Relaxed structures from a DFT study of Al on Ga's site next to a vacancy of In in InGaZnO4 (P2/m); Ga and Zn ordered in rows, on the In site with 6 O at 2.15 to 2.21 Å

They can include metastable forms, forms that only their symmetry keeps from distorting, and reference structures, such as a clean host or a free molecule. Many lattices were held, and may come from another functional. Learned potentials proposed many of the starting structures, and made any amorphous part.

A supercell with the defect (1 Al, 23 Ga, 23 In, 96 O and 24 Zn atoms, charge -3), relaxed in r2SCAN:
167
Lattice="-6.6269 -7.6318 8.5523 -6.6422 7.5823 -8.6074 -3.3892 -9.5682 -8.6349" pbc="T T T"
O -9.936 -1.857 -14.964
O -8.119 -3.032 -12.915
O -13.365 -5.808 -12.83
O -6.713 -5.784 -12.807
O -9.997 -5.782 -12.739
O -8.302 2.806 -12.655
In -11.644 -4.766 -11.684
In -8.418 -4.721 -11.687
In -6.761 -1.958 -11.689
In -8.383 0.807 -11.718
O -11.713 -6.75 -10.709
O -8.358 -6.718 -10.566
O -6.709 -3.887 -10.633
O -8.164 -0.911 -10.595
O -10.032 -4.126 -10.463
Zn -11.673 -6.71 -8.737
Zn -5.041 -6.71 -8.668
Zn -6.694 -3.855 -8.674
Zn -8.364 -1.022 -8.725
Ga -13.347 -9.605 -8.649
Ga -6.727 -9.586 -8.601
Ga -8.37 -6.717 -8.636
Ga -10.028 -3.887 -8.633
Ga -5.034 -1.009 -8.606
Ga -6.686 1.836 -8.612
O -13.375 -7.71 -8.484
O -6.758 -7.694 -8.441
O -10.07 -2 -8.367
O -6.714 3.721 -8.41
O -9.977 -7.647 -8.338
O -8.382 -4.845 -8.335
O -4.988 -4.772 -8.281
O -11.651 -4.8 -8.244
O -6.627 -1.932 -8.234
O -8.289 0.93 -8.239
O -13.346 -9.606 -6.582
O -6.748 -9.592 -6.525
O -15.043 -6.802 -6.546
O -8.381 -6.766 -6.469
O -8.336 4.702 -6.488
O -9.964 -9.556 -6.392
O -11.595 -6.705 -6.372
O -4.932 -6.705 -6.405
O -10.035 -3.895 -6.43
O -3.397 -3.876 -6.42
O -11.693 -1.035 -6.415
O -5.034 -1.007 -6.411
O -6.681 1.842 -6.433
O -4.935 4.758 -6.408
O -13.278 -3.861 -6.314
O -6.602 -3.834 -6.308
O -8.266 -0.97 -6.312
O -9.911 1.903 -6.314
Ga -14.973 -10.526 -6.19
Ga -8.339 -10.516 -6.152
Ga -9.989 -7.671 -6.163
Ga -11.645 -4.818 -6.163
Zn -11.682 -10.533 -6.077
Zn -4.988 -10.476 -6.05
Zn -13.316 -7.682 -6.133
Zn -6.659 -7.661 -6.093
Al -3.343 -7.619 -6.145
Zn -8.326 -4.819 -6.097
Ga -4.994 -4.825 -6.121
Zn -9.98 -1.955 -6.097
Ga -6.646 -1.94 -6.145
Ga -8.296 0.921 -6.149
Zn -6.637 3.783 -6.064
Zn -3.346 -1.942 -6.031
Zn -4.989 0.926 -6.042
O -3.335 -7.386 -4.376
O -5.221 -10.62 -4.183
O -8.378 -10.524 -4.228
O -13.252 -7.661 -4.179
O -9.986 -7.673 -4.229
O -11.637 -4.824 -4.216
O -5.011 -4.815 -4.192
O -13.3 -1.969 -4.202
O -6.65 -1.946 -4.195
O -8.3 0.915 -4.202
O -10.004 -13.365 -4.117
O -11.635 -10.515 -4.114
O -6.662 -7.642 -4.132
O -8.305 -4.806 -4.105
O -9.952 -1.942 -4.094
O -11.606 0.918 -4.093
O -4.959 0.936 -4.062
O -3.317 -1.933 -4.048
In -11.693 -12.43 -3.113
In -8.344 -12.417 -3.098
In -9.999 -9.579 -3.098
In -6.609 -9.572 -3.074
In -4.936 -6.821 -3.108
In -11.657 -6.742 -3.102
In -8.301 -6.729 -3.092
In -13.299 -3.889 -3.084
In -9.974 -3.87 -3.096
In -6.646 -3.876 -3.094
In -11.627 -1.005 -3.087
In -8.304 -0.99 -3.088
In -4.991 -0.982 -3.056
In -9.956 1.878 -3.083
In -6.636 1.908 -3.069
In -3.346 -3.872 -3.049
In -1.68 -0.971 -3.028
In -3.335 1.911 -3.028
O -11.691 -14.355 -2.101
O -8.357 -8.644 -2.087
O -9.992 -5.792 -2.086
O -11.645 -2.924 -2.076
O -5.022 -2.904 -2.055
O -6.666 -0.029 -2.067
O -8.371 -14.338 -1.978
O -10.012 -11.487 -1.967
O -6.743 -11.499 -2.03
O -11.625 -8.636 -1.975
O -13.282 -5.774 -1.982
O -3.374 -5.762 -2.031
O -6.655 -5.749 -1.957
O -8.3 -2.905 -1.97
O -9.957 -0.039 -1.964
O -5.245 -8.494 -1.855
O -1.686 -2.874 -1.909
O -3.33 -0.016 -1.917
Zn -6.701 -11.473 -0.076
Zn -8.314 -8.626 -0.121
Zn -9.971 -5.777 -0.103
Zn -3.344 -5.744 -0.07
Zn -11.623 -2.913 -0.084
Zn -4.998 -2.884 -0.073
Zn -6.645 -0.013 -0.082
Ga -8.366 -14.341 -0.032
Ga -10.013 -11.485 -0.03
Ga -5.042 -8.607 -0.024
Ga -6.661 -5.762 -0.038
Ga -8.313 -2.903 -0.029
Ga -1.688 -2.875 0.038
O -8.339 -1.024 0.147
O -8.409 -12.457 0.179
O -10.035 -9.601 0.185
O -11.686 -6.758 0.17
O -6.704 -3.877 0.203
O -1.709 -0.982 0.205
O -9.97 -15.26 0.279
O -8.26 -6.693 0.297
O -5.052 -6.704 0.287
O -9.903 -3.842 0.259
O -3.302 -3.804 0.312
O -11.574 -0.962 0.255
O -4.951 -0.951 0.287
O -6.648 -9.551 0.377
O -8.347 -2.894 2.135
O -9.91 -5.713 2.228
O -6.708 -5.746 2.182
O -8.276 -8.566 2.282
O -4.924 -2.831 2.259
Zn -8.334 -12.461 2.53
Ga -6.656 -9.55 2.454
Ga -8.298 -6.685 2.453
Zn -4.988 -6.672 2.52
Ga -9.952 -3.823 2.453
Zn -6.639 -3.812 2.538
Ga -3.299 -3.794 2.484
O -8.313 -6.689 4.401
In -6.637 -5.721 5.517
O -6.66 -7.642 6.528
Zn -6.633 -7.618 8.52
